Relaxed point defects in Th6Sr6MgF30 (R-3)

Each is one defect in a periodic cell, named by the atoms that it adds and removes. Nearby atoms may have rearranged, and its site needn't be the most stable one. Unless it was free, the lattice is the bulk crystal's, which may come from another functional.

One Th vacancy (F60Mg2Sr12Th11), relaxed in r2SCAN+rVV10:
85
Lattice="7.4577 4.3057 -6.6982 -7.4577 4.3057 -6.6982 0 8.6114 6.6982" pbc="T T T"
F 1.442 7.344 -11.127
F -2.263 7.967 -10.78
F -0.677 6.104 -9.286
F -1.834 10.367 -9.328
Sr 3.862 7.643 -8.508
Sr -1.107 12.585 -8.367
Sr -3.053 5.651 -8.291
F 1.801 6.792 -7.457
F -2.565 7.893 -7.433
F 0.624 11.112 -7.431
F -5.399 6.42 -6.825
F 0.794 14.397 -6.693
F 4.421 4.853 -6.581
F -4.158 9.484 -5.955
F 1.296 4.603 -5.933
F -0.6 6.434 -5.857
F 4.132 7.398 -5.913
F 2.173 9.211 -5.899
F 2.781 11.764 -5.926
F -1.616 10.185 -5.846
F -1.061 12.738 -5.817
F -3.155 5.636 -5.722
Th 1.729 6.916 -5.142
Th -2.401 7.933 -5.121
Th 0.595 10.962 -5.107
Sr -1.162 4.099 -4.999
Sr 4.483 9.898 -5.019
Sr -3.439 11.806 -5.023
Mg -4.964 4.791 -4.887
Th 5.832 5.828 -4.922
Th -0.641 15.005 -4.866
F -6.807 6.024 -4.554
F -3.394 3.359 -4.263
F 1.068 13.274 -4.255
F 3.37 5.42 -4.221
F -4.474 7.426 -4.211
F 6.241 8.174 -4.161
F -2.848 14.084 -4.152
F 3.253 7.928 -3.454
F -3.139 9.571 -3.461
F 0.799 5.429 -3.449
F -2.224 6.213 -3.353
Mg -0.015 8.605 -3.376
F 2.286 11.014 -3.401
F -0.891 11.811 -3.319
F -4.842 5.082 -2.915
F 2.757 3.113 -2.586
F -6.22 8.895 -2.539
F 4.495 9.964 -2.455
F 3.304 13.81 -2.548
F -1.122 4.022 -2.418
F -3.447 11.867 -2.413
F 6.859 10.664 -2.315
F -1.747 1.636 -2.197
Th 0.559 2.215 -1.838
Th -5.842 11.324 -1.838
Th 5.206 12.302 -1.807
Sr 3.407 5.358 -1.703
Sr -4.554 7.189 -1.741
Sr 1.039 13.157 -1.688
Th -0.61 6.263 -1.593
Th 2.299 9.257 -1.638
Th -1.739 10.305 -1.6
F 1.054 4.501 -0.949
F 1.608 7.025 -0.888
F -2.22 8 -0.906
F -4.137 9.797 -0.917
F 0.533 10.792 -0.853
F 2.99 11.56 -0.933
F -2.861 5.479 -0.804
F 4.108 7.707 -0.836
F -1.352 12.633 -0.778
F 5.276 10.731 0.047
F -4.785 12.339 0.011
F -0.711 2.867 0.078
F -0.669 5.977 0.717
F 2.516 9.298 0.683
F -1.909 10.431 0.698
Sr 1.088 4.39 1.607
Sr -4.103 9.749 1.631
Sr 2.911 11.543 1.634
F 1.832 6.74 2.596
F -2.531 7.908 2.608
F 0.569 11.131 2.576
F 2.166 9.231 4.166
